Relaxed structures from a DFT study of Be on Zn's site at the intrinsic stacking fault on (111) in ZnTe (F-43m)

They can include metastable forms and reference structures, such as a clean host or a free molecule. Learned potentials proposed many of the starting structures, and made any amorphous part.

A guest at one site (BeTe96Zn95), relaxed in r2SCAN:
192
Lattice="12.9704 -7.4884 0 0 14.9769 0 0 0 28.2747" pbc="T T T"
Te 0 0.001 2.476
Te 6.485 -3.744 2.627
Te 10.808 -3.746 2.627
Te 4.321 0.002 2.627
Te 8.647 0.001 2.626
Te 2.162 3.743 2.627
Te 6.485 3.745 2.628
Te 10.811 3.746 2.627
Te 0 7.489 2.627
Te 4.323 7.489 2.626
Te 8.649 7.49 2.627
Te 2.16 11.234 2.627
Zn 8.647 -4.991 3.511
Zn 2.138 -1.234 3.471
Zn 6.484 -1.247 3.508
Zn 10.809 -1.248 3.508
Zn 0 2.47 3.471
Zn 4.324 2.497 3.511
Zn 8.647 2.497 3.508
Zn 2.162 6.24 3.508
Zn 6.486 6.241 3.508
Zn 10.832 6.254 3.471
Zn 0 9.985 3.511
Zn 4.323 9.986 3.508
Te 2.15 -1.241 6.127
Te 0 2.483 6.127
Te 10.821 6.248 6.127
Te 8.646 -4.991 6.158
Te 10.808 -1.25 6.155
Te 6.483 -1.246 6.155
Te 4.324 2.497 6.158
Te 8.649 2.497 6.156
Te 2.162 6.238 6.155
Te 6.487 6.243 6.155
Te 0 9.985 6.158
Te 4.321 9.986 6.155
Zn 10.811 -6.241 7.033
Zn 4.312 -2.489 7.024
Zn 8.645 -2.495 7.04
Zn 2.159 1.247 7.033
Zn 10.81 1.246 7.04
Zn 6.487 1.25 7.04
Zn 0 4.979 7.024
Zn 4.326 4.993 7.04
Zn 8.659 4.999 7.024
Zn 2.161 8.735 7.04
Zn 6.484 8.739 7.04
Zn 0 12.484 7.033
Te 10.81 -6.241 9.681
Te 4.319 -2.493 9.676
Te 8.646 -2.495 9.687
Te 2.161 1.248 9.681
Te 6.486 1.249 9.687
Te 10.809 1.248 9.687
Te 0 4.987 9.676
Te 4.325 4.993 9.687
Te 8.652 4.996 9.676
Te 2.162 8.736 9.687
Te 6.485 8.738 9.687
Te 0 12.483 9.681
Zn 6.48 -3.741 10.571
Zn 10.809 -3.745 10.573
Zn 0 0 10.574
Zn 4.322 0.001 10.573
Zn 8.647 0 10.577
Zn 2.161 3.743 10.573
Zn 6.49 3.748 10.571
Zn 10.81 3.746 10.573
Zn 0 7.483 10.571
Zn 4.324 7.489 10.577
Zn 8.649 7.489 10.573
Zn 2.161 11.234 10.573
Te 6.483 -3.743 13.23
Te 10.809 -3.744 13.231
Te 0 0 13.232
Te 4.323 0 13.231
Te 8.647 0 13.234
Te 2.161 3.744 13.231
Te 6.487 3.746 13.23
Te 10.808 3.745 13.232
Te 0 7.487 13.23
Te 4.324 7.489 13.234
Te 8.647 7.488 13.231
Te 2.162 11.234 13.232
Zn 10.808 -6.24 14.126
Zn 4.323 -2.496 14.129
Zn 8.646 -2.497 14.125
Zn 2.162 1.248 14.126
Zn 6.484 1.249 14.125
Zn 10.81 1.248 14.125
Zn 0 4.992 14.129
Zn 4.324 4.991 14.125
Zn 8.647 4.993 14.129
Zn 2.16 8.737 14.125
Zn 6.486 8.738 14.125
Zn 0 12.481 14.126
Te 10.809 -6.24 16.782
Te 4.326 -2.497 16.786
Te 8.647 -2.496 16.781
Te 2.162 1.249 16.782
Te 6.485 1.249 16.781
Te 10.809 1.249 16.781
Te 0 4.995 16.786
Te 4.323 4.992 16.781
Te 8.645 4.992 16.786
Te 2.161 8.738 16.781
Te 6.486 8.737 16.781
Te 0 12.481 16.783
Zn 6.489 -3.746 17.676
Zn 10.809 -3.744 17.672
Zn 0 0.001 17.67
Zn 4.324 0.001 17.672
Zn 8.647 0.001 17.668
Zn 2.162 3.745 17.672
Zn 6.482 3.743 17.676
Zn 10.809 3.744 17.673
Zn 0 7.493 17.676
Zn 4.324 7.489 17.668
Zn 8.647 7.489 17.672
Zn 2.162 11.233 17.672
Te 6.494 -3.749 20.324
Te 10.809 -3.742 20.32
Te 0 0.001 20.317
Te 4.324 -0.001 20.32
Te 8.647 0.001 20.315
Te 2.161 3.746 20.32
Te 6.477 3.74 20.325
Te 10.807 3.745 20.32
Te 0 7.499 20.324
Te 4.323 7.489 20.315
Te 8.646 7.488 20.32
Te 2.163 11.233 20.32
Zn 8.656 -4.997 21.218
Zn 2.161 -1.247 21.201
Zn 6.487 -1.25 21.201
Zn 10.81 -1.244 21.201
Zn 0 2.496 21.201
Zn 4.314 2.491 21.218
Zn 8.644 2.496 21.201
Zn 2.161 6.244 21.201
Zn 6.483 6.239 21.201
Zn 10.809 6.241 21.201
Zn 0 9.996 21.218
Zn 4.327 9.984 21.201
Te 6.49 -1.251 23.848
Te 2.163 -1.248 23.849
Te 10.809 -1.241 23.848
Te 0 2.498 23.849
Te 8.641 2.494 23.849
Te 2.161 6.247 23.849
Te 6.48 6.237 23.849
Te 10.807 6.24 23.85
Te 4.329 9.983 23.849
Te 8.667 -5.003 23.871
Te 4.303 2.485 23.871
Te 0 10.009 23.871
Zn 4.326 -2.497 24.728
Zn 8.653 -2.499 24.733
Zn 6.479 1.246 24.733
Zn 10.809 1.256 24.733
Zn 0 4.996 24.727
Zn 4.318 4.989 24.733
Zn 8.644 4.991 24.728
Zn 2.161 8.744 24.733
Zn 6.491 8.734 24.733
Zn 10.832 -6.254 24.767
Zn 2.137 1.235 24.768
Zn 0 12.51 24.768
Te 10.93 -6.31 27.426
Te 4.327 -2.498 27.374
Te 8.667 -2.511 27.38
Te 2.039 1.178 27.426
Te 6.461 1.238 27.38
Te 10.812 1.275 27.38
Te 0 4.998 27.374
Te 4.303 4.977 27.38
Te 8.642 4.991 27.374
Te 6.509 8.727 27.38
Te 2.158 8.763 27.38
Te 0 12.622 27.426
Zn 10.832 -3.781 28.256
Zn 6.492 -3.748 28.254
Be 0 0.001 28.256
Zn 4.279 -0.001 28.256
Zn 8.647 0.001 28.252
Zn 2.138 3.708 28.256
Zn 6.478 3.74 28.255
Zn 10.828 3.784 28.256
Zn 0 7.498 28.254
Zn 4.323 7.489 28.252
Zn 8.691 7.487 28.256
Zn 2.141 11.272 28.256
